Relaxed surfaces of MnVO4 (C2/c)

Miller indices refer to the conventional cell with roughly a = 5.6 Å, b = 8.1 Å, c = 6.3 Å, beta = 95.0°. A slab's termination, or an adsorbate's site, needn't be the most stable one. Unless it was free, the lattice is the bulk crystal's, which may come from another functional.

A (11-2) slab with H added as an adsorbate (1 H, 12 Mn, 48 O and 12 V atoms, net moment 1 μB), relaxed in r2SCAN+U with the first 24 atoms held:
73
Lattice="9.9154 0 0 -3.8642 10.8528 0 0 0 21.6443" pbc="T T F"
O -0.116 3.267 5.515
O 4.724 3.407 5.689
O 6.692 5.531 6.06
O 1.774 5.441 6.2
O 1.28 8.131 6.294
O 6.268 8.26 6.328
O 0.118 10.655 6.43
O 9.136 0.125 6.5
V 0.31 4.623 6.469
V 5.269 4.73 6.586
Mn 4.6 1.669 6.744
O -0.821 5.82 6.786
Mn -2.307 6.999 6.834
O 4.181 5.988 6.885
Mn 2.68 7.039 6.86
Mn -0.151 1.833 6.988
V 0.322 9.192 7.224
V 5.328 9.36 7.213
O 3.732 8.624 7.471
O 1.52 0.98 7.647
O -1.259 8.446 7.565
O 6.35 1.022 7.661
O 0.469 3.512 7.88
O 5.605 3.951 8.108
O 8.717 1.847 8.671
O 3.782 1.97 8.665
O 1.17 9.462 8.677
O 6.131 9.473 8.689
V 2.203 1.234 9.128
V 7.059 1.239 9.11
O 8.138 4.402 9.138
O 7.055 6.938 9.124
O 2.111 6.978 9.121
O 3.147 4.468 9.168
Mn -0.346 3.293 9.58
Mn 4.652 3.396 9.564
Mn -2.229 8.767 9.562
Mn 2.694 8.791 9.566
O 1.155 2.228 10.01
O 6.08 2.282 10.026
V 7.127 5.445 10.032
O -1.587 10.597 10.033
O 3.275 10.611 10.036
V 2.151 5.494 10.061
O 0.54 4.757 10.411
O 5.501 4.789 10.537
O -0.724 8.079 10.461
O 4.225 8.109 10.475
O 8.634 2.759 11.043
O 3.683 2.855 11.117
O 7.823 5.687 11.496
O -3.251 9.128 11.542
O 2.808 5.699 11.561
O 1.707 9.103 11.587
V 0.105 8.392 11.915
V 5.07 8.431 11.91
Mn 2.73 10.598 12.242
O 5.025 0.8 12.318
Mn 4.62 5.22 12.343
Mn -2.267 10.592 12.266
O 0.085 0.791 12.433
Mn -0.322 5.086 12.369
V 3.94 2.009 12.549
V 8.878 2.044 12.597
O 0.289 6.943 12.743
O 5.28 7.011 12.79
O -0.865 9.476 12.808
O 4.118 9.514 12.82
O 2.51 1.277 13.016
O 7.392 1.292 13.041
O -0.559 3.396 13.497
O 4.621 3.436 13.567
H 5.378 3.237 14.132

A (11-2) slab with H added as an adsorbate (1 H, 12 Mn, 48 O and 12 V atoms, net moment 1 μB), relaxed in r2SCAN+U with the first 24 atoms held:
73
Lattice="9.9154 0 0 -3.8642 10.8528 0 0 0 21.6443" pbc="T T F"
O -0.116 3.267 5.515
O 4.724 3.407 5.689
O 6.692 5.531 6.06
O 1.774 5.441 6.2
O 1.28 8.131 6.294
O 6.268 8.26 6.328
O 0.118 10.655 6.43
O 9.136 0.125 6.5
V 0.31 4.623 6.469
V 5.269 4.73 6.586
Mn 4.6 1.669 6.744
O -0.821 5.82 6.786
Mn -2.307 6.999 6.834
O 4.181 5.988 6.885
Mn 2.68 7.039 6.86
Mn -0.151 1.833 6.988
V 0.322 9.192 7.224
V 5.328 9.36 7.213
O 3.732 8.624 7.471
O 1.52 0.98 7.647
O -1.259 8.446 7.565
O 6.35 1.022 7.661
O 0.469 3.512 7.88
O 5.605 3.951 8.108
O 8.715 1.848 8.665
O 3.779 1.975 8.661
O 1.17 9.463 8.676
O 6.13 9.476 8.689
V 2.203 1.234 9.127
V 7.057 1.241 9.111
O 8.138 4.4 9.144
O 7.055 6.939 9.123
O 2.106 6.978 9.129
O 3.144 4.472 9.164
Mn -0.346 3.289 9.582
Mn 4.647 3.399 9.56
Mn -2.23 8.769 9.568
Mn 2.694 8.791 9.57
O 1.152 2.224 10.011
O 6.075 2.285 10.022
V 7.124 5.445 10.031
O -1.583 10.598 10.035
O 3.275 10.613 10.038
V 2.15 5.492 10.066
O 0.539 4.751 10.419
O 5.5 4.789 10.534
O -0.726 8.076 10.465
O 4.228 8.108 10.479
O 8.632 2.736 11.04
O 3.669 2.863 11.108
O 7.815 5.685 11.498
O 2.814 5.69 11.564
O -3.252 9.132 11.553
O 1.711 9.094 11.588
V 0.104 8.392 11.917
V 5.069 8.429 11.916
Mn 2.727 10.595 12.241
O 5.021 0.792 12.265
Mn 4.629 5.214 12.345
Mn -2.265 10.6 12.274
Mn -0.328 5.09 12.373
O 0.087 0.796 12.472
V 3.949 2.007 12.53
V 8.867 2.042 12.605
O 0.286 6.946 12.751
O 5.275 7.008 12.794
O -0.862 9.481 12.808
O 4.117 9.514 12.825
O 2.522 1.284 13.02
O 7.376 1.296 13.047
O -0.583 3.403 13.496
O 4.681 3.41 13.549
H 5.49 3.171 14.024

A (11-2) slab with H added as an adsorbate (1 H, 12 Mn, 48 O and 12 V atoms, net moment 1 μB), relaxed in r2SCAN+U with the first 24 atoms held:
73
Lattice="9.9154 0 0 -3.8642 10.8528 0 0 0 21.6443" pbc="T T F"
O -0.116 3.267 5.515
O 4.724 3.407 5.689
O 6.692 5.531 6.06
O 1.774 5.441 6.2
O 1.28 8.131 6.294
O 6.268 8.26 6.328
O 0.118 10.655 6.43
O 9.136 0.125 6.5
V 0.31 4.623 6.469
V 5.269 4.73 6.586
Mn 4.6 1.669 6.744
O -0.821 5.82 6.786
Mn -2.307 6.999 6.834
O 4.181 5.988 6.885
Mn 2.68 7.039 6.86
Mn -0.151 1.833 6.988
V 0.322 9.192 7.224
V 5.328 9.36 7.213
O 3.732 8.624 7.471
O 1.52 0.98 7.647
O -1.259 8.446 7.565
O 6.35 1.022 7.661
O 0.469 3.512 7.88
O 5.605 3.951 8.108
O 1.154 9.478 8.684
O 6.114 9.459 8.705
O 3.813 1.915 8.762
O 8.714 1.8 8.861
O 7.069 6.928 9.037
O 2.147 7.015 9.028
V 2.206 1.198 9.138
V 7.048 1.223 9.128
O 3.151 4.443 9.123
O 8.068 4.323 9.401
Mn -2.245 8.731 9.522
Mn 2.698 8.806 9.528
Mn 4.671 3.403 9.565
Mn -0.31 3.291 9.75
O 1.281 2.253 10.049
V 2.173 5.532 9.964
O 6.118 2.314 10.059
V 7.087 5.509 10.068
O -1.663 10.532 10.054
O 3.23 10.589 10.074
O 0.558 4.925 10.292
O 5.444 4.874 10.501
O -0.742 8.054 10.469
O 4.229 8.06 10.451
O 3.828 3.165 11.271
O 2.78 5.732 11.499
O 7.709 5.883 11.534
O 1.644 9.094 11.57
O 6.593 8.864 11.689
O -0.024 0.606 11.874
V 4.982 8.164 11.945
V 0.058 8.385 11.926
O -0.778 3.235 11.961
Mn 4.403 4.858 12.176
Mn -0.385 5.216 12.159
Mn -2.321 10.476 12.163
Mn 2.673 10.53 12.251
O 5.02 0.842 12.445
V 3.881 2.053 12.677
O 5.018 6.553 12.689
V 9.077 1.728 12.807
O 0.268 6.948 12.782
O 4.032 9.282 12.8
O -0.913 9.469 12.82
O 2.355 1.273 12.896
O 7.502 1.143 12.968
O 4.271 3.368 13.676
H 0.919 1.884 14.295
O -0.052 1.86 14.383

A (11-2) slab with H added as an adsorbate (1 H, 12 Mn, 48 O and 12 V atoms, net moment 1 μB), relaxed in r2SCAN+U with the first 24 atoms held:
73
Lattice="9.9154 0 0 -3.8642 10.8528 0 0 0 21.6443" pbc="T T F"
O -0.116 3.267 5.515
O 4.724 3.407 5.689
O 6.692 5.531 6.06
O 1.774 5.441 6.2
O 1.28 8.131 6.294
O 6.268 8.26 6.328
O 0.118 10.655 6.43
O 9.136 0.125 6.5
V 0.31 4.623 6.469
V 5.269 4.73 6.586
Mn 4.6 1.669 6.744
O -0.821 5.82 6.786
Mn -2.307 6.999 6.834
O 4.181 5.988 6.885
Mn 2.68 7.039 6.86
Mn -0.151 1.833 6.988
V 0.322 9.192 7.224
V 5.328 9.36 7.213
O 3.732 8.624 7.471
O 1.52 0.98 7.647
O -1.259 8.446 7.565
O 6.35 1.022 7.661
O 0.469 3.512 7.88
O 5.605 3.951 8.108
O 8.717 1.846 8.674
O 3.783 1.968 8.669
O 1.17 9.462 8.676
O 6.131 9.472 8.688
V 2.203 1.234 9.128
V 7.06 1.236 9.11
O 8.138 4.404 9.134
O 7.055 6.937 9.123
O 2.111 6.979 9.117
O 3.15 4.466 9.172
Mn -0.346 3.295 9.579
Mn 4.657 3.395 9.567
Mn -2.227 8.766 9.562
Mn 2.692 8.791 9.567
O 1.157 2.231 10.009
O 6.083 2.28 10.028
V 7.129 5.445 10.031
O -1.588 10.597 10.033
O 3.277 10.609 10.036
V 2.151 5.495 10.058
O 0.54 4.761 10.404
O 5.503 4.788 10.539
O -0.721 8.081 10.459
O 4.221 8.104 10.476
O 8.635 2.776 11.046
O 3.698 2.852 11.128
O 7.827 5.688 11.493
O 6.666 9.119 11.536
O 2.802 5.703 11.559
O 1.704 9.116 11.589
V 0.107 8.392 11.914
V 5.069 8.431 11.908
Mn 2.731 10.608 12.25
Mn 4.614 5.23 12.339
Mn -2.266 10.584 12.255
O 0.087 0.785 12.399
O 5.031 0.815 12.372
Mn -0.317 5.081 12.367
V 3.929 2.018 12.569
V 8.892 2.044 12.591
O 0.294 6.941 12.739
O 5.276 7.015 12.796
O -0.867 9.471 12.81
O 4.121 9.518 12.816
O 2.501 1.271 13.011
O 7.412 1.291 13.043
O -0.528 3.386 13.495
O 4.536 3.475 13.591
H 5.148 3.315 14.316

A (11-2) slab (12 Mn, 48 O and 12 V atoms), relaxed in r2SCAN+U with the first 24 atoms held:
72
Lattice="9.9154 0 0 -3.8642 10.8528 0 0 0 21.6443" pbc="T T F"
O -0.116 3.267 5.515
O 4.724 3.407 5.689
O 6.692 5.531 6.06
O 1.774 5.441 6.2
O 1.28 8.131 6.294
O 6.268 8.26 6.328
O 0.118 10.655 6.43
O 9.136 0.125 6.5
V 0.31 4.623 6.469
V 5.269 4.73 6.586
Mn 4.6 1.669 6.744
O -0.821 5.82 6.786
Mn -2.307 6.999 6.834
O 4.181 5.988 6.885
Mn 2.68 7.039 6.86
Mn -0.151 1.833 6.988
V 0.322 9.192 7.224
V 5.328 9.36 7.213
O 3.732 8.624 7.471
O 1.52 0.98 7.647
O -1.259 8.446 7.565
O 6.35 1.022 7.661
O 0.469 3.512 7.88
O 5.605 3.951 8.108
O 3.761 2.007 8.545
O 8.698 1.87 8.657
O 1.158 9.47 8.681
O 6.138 9.473 8.684
V 7.055 1.236 9.109
V 2.199 1.254 9.133
O 8.126 4.426 9.145
O 3.129 4.474 9.191
O 7.028 6.928 9.165
O 2.114 6.98 9.179
Mn 4.619 3.341 9.55
Mn -0.367 3.299 9.579
Mn -2.22 8.767 9.556
Mn 2.675 8.809 9.563
O 1.096 2.21 9.989
O 6.052 2.258 10.019
O -1.585 10.605 10.017
O 3.281 10.606 10.025
V 7.103 5.432 10.062
V 2.165 5.491 10.109
O 0.559 4.754 10.426
O -0.719 8.086 10.448
O 4.261 8.143 10.4
O 5.474 4.73 10.627
O 3.565 2.566 10.902
O 8.599 2.773 11.034
O 7.836 5.677 11.503
O 6.672 9.085 11.546
O 2.871 5.646 11.617
O 1.71 9.117 11.584
V 5.081 8.403 11.837
V 0.117 8.387 11.905
O 0.106 0.768 12.311
Mn -2.234 10.591 12.27
Mn 2.72 10.612 12.285
O 5.07 0.827 12.403
Mn -0.307 5.064 12.393
Mn 4.627 5.163 12.365
V 3.899 2.024 12.481
V 8.916 2.021 12.569
O 5.248 6.85 12.622
O 0.319 6.927 12.709
O -0.855 9.45 12.814
O 4.146 9.454 12.762
O 2.497 1.257 13.038
O 7.471 1.243 13.063
O 4.366 3.551 13.22
O -0.477 3.35 13.471
